Relaxed structures from a DFT study of a proton bound to O at the 180° domain wall on (010) in polar orthorhombic (Pca21) HfO2

They can include metastable forms and reference structures, such as a clean host or a free molecule. Learned potentials proposed many of the starting structures, and made any amorphous part.

The defect with the wall at one place (HHf56O112, charge +1), relaxed in r2SCAN+rVV10:
169
Lattice="5.0433 5.2312 0 -5.0433 5.2312 0 -0.0003 0.0004 35.0607" pbc="T T T"
O 1.175 1.247 0.224
O 1.175 6.478 0.224
O -1.346 6.599 0.224
O 3.697 6.599 0.224
Hf -0.047 2.796 1.137
Hf -2.568 5.05 1.137
Hf 2.475 5.05 1.137
Hf -0.046 8.027 1.137
O 1.827 3.281 2.099
O -0.694 4.565 2.1
O 4.349 4.565 2.099
O 1.827 8.512 2.099
O -0.678 1.951 2.876
O -3.2 5.896 2.876
O 1.844 5.895 2.877
O -0.678 7.182 2.876
Hf -0.022 0.176 3.815
Hf -0.021 5.408 3.816
Hf -2.542 7.67 3.815
Hf 2.5 7.67 3.816
O -1.29 3.854 4.779
O -3.811 3.993 4.779
O 1.232 3.993 4.78
O -1.29 9.085 4.778
O 1.241 1.382 5.202
O -1.28 6.465 5.203
O 3.763 6.466 5.204
O 1.241 6.614 5.204
Hf -0.023 2.787 6.129
Hf -2.548 5.061 6.129
Hf 2.499 5.059 6.133
Hf -0.026 8.021 6.131
O 1.813 3.304 7.128
O -0.712 4.54 7.128
O 4.34 4.546 7.127
O 1.812 8.537 7.13
O -0.689 1.935 7.865
O -3.21 5.91 7.862
O 1.833 5.912 7.861
O -0.691 7.169 7.861
Hf -0.005 0.174 8.814
Hf -0.013 5.403 8.802
Hf -2.532 7.677 8.811
Hf 2.523 7.68 8.802
O -1.276 3.842 9.802
O -3.796 4.007 9.812
O 1.234 4.006 9.791
O -1.281 9.085 9.79
O 1.262 1.398 10.2
O -1.253 6.459 10.208
O 3.786 6.456 10.223
O 1.267 6.63 10.191
Hf -0.015 2.785 11.132
Hf 2.484 5.08 11.13
Hf 0.007 8.014 11.103
Hf -2.518 5.069 11.162
O 1.787 3.326 12.134
O -0.703 4.519 12.183
O 4.262 4.484 12.169
O 1.78 8.567 12.201
O -3.179 5.924 12.847
O -0.627 7.147 12.845
O -0.652 1.922 12.899
O 1.851 5.94 12.863
Hf -2.366 7.769 13.722
Hf 0.005 0.062 13.798
Hf 0.014 5.399 13.865
Hf 2.543 7.681 13.855
H 0.41 2.16 14.146
O 1.052 1.754 14.838
O -1.19 9.042 14.847
O -1.2 3.778 14.887
O -3.729 4.145 14.912
O 1.324 4.168 14.859
O -1.363 6.438 15.212
O 3.793 6.387 15.217
O 1.236 6.728 15.212
Hf 2.53 5.117 16.227
Hf 0.011 2.815 16.345
Hf -2.429 5.007 16.289
Hf -0.001 8.03 16.261
O 1.818 3.312 17.187
O 4.307 4.519 17.232
O 1.815 8.537 17.241
O -0.696 4.526 17.253
O -3.359 6.005 17.763
O -0.785 1.906 17.925
O 1.76 5.941 17.914
O -0.759 7.116 17.898
Hf -0.046 0.163 18.922
Hf -2.545 7.688 18.913
Hf -0.013 5.417 18.976
Hf 2.478 7.67 18.956
O -1.277 3.839 19.864
O -3.801 4.018 19.854
O 1.25 4.003 19.859
O -1.28 9.066 19.864
O 1.234 1.381 20.229
O -1.302 6.47 20.274
O 3.747 6.456 20.284
O 1.22 6.61 20.297
Hf -0.017 2.781 21.255
Hf 2.502 5.048 21.269
Hf -2.543 5.054 21.258
Hf -0.029 8.03 21.27
O 1.84 3.27 22.184
O -0.678 4.563 22.181
O 4.358 4.565 22.192
O 1.836 8.511 22.184
O -3.238 5.904 22.949
O -0.709 1.944 22.956
O 1.816 5.897 22.963
O -0.711 7.171 22.958
Hf -0.058 0.181 23.944
Hf -0.057 5.407 23.939
Hf -2.58 7.664 23.942
Hf 2.464 7.666 23.938
O 1.161 3.858 24.837
O -1.361 3.984 24.836
O 3.682 3.985 24.837
O 1.161 9.091 24.836
O 1.19 1.362 25.295
O -1.333 6.479 25.294
O 3.711 6.482 25.296
O 1.189 6.595 25.295
Hf -0.107 2.796 26.236
Hf -2.627 5.047 26.236
Hf 2.414 5.049 26.236
Hf -0.106 8.027 26.235
O -1.983 3.275 27.169
O 3.059 3.275 27.168
O 0.538 4.569 27.169
O 0.538 9.8 27.168
O 0.539 1.946 27.949
O -1.983 5.898 27.949
O 3.06 5.898 27.949
O 0.539 7.178 27.949
Hf -0.115 0.175 28.914
Hf -0.115 5.407 28.915
Hf -2.637 7.669 28.914
Hf 2.406 7.669 28.915
O 1.147 3.856 29.843
O -1.375 3.988 29.843
O 3.668 3.988 29.843
O 1.146 9.088 29.843
O 1.151 1.242 30.278
O 1.152 6.473 30.278
O -1.37 6.603 30.278
O 3.673 6.603 30.278
Hf -0.115 2.792 31.225
Hf -2.637 5.053 31.225
Hf 2.407 5.053 31.225
Hf -0.115 8.023 31.225
O -1.982 3.28 32.172
O 3.061 3.28 32.172
O 0.539 4.566 32.172
O 0.539 9.797 32.172
O 0.549 1.952 32.952
O -1.973 5.894 32.953
O 3.07 5.894 32.952
O 0.549 7.183 32.952
Hf -0.096 0.181 33.904
Hf -0.096 5.412 33.904
Hf -2.618 7.665 33.904
Hf 2.425 7.665 33.904
O -1.319 3.864 34.826
O 3.724 3.864 34.826
O 1.202 3.983 34.826
O 1.203 9.214 34.826
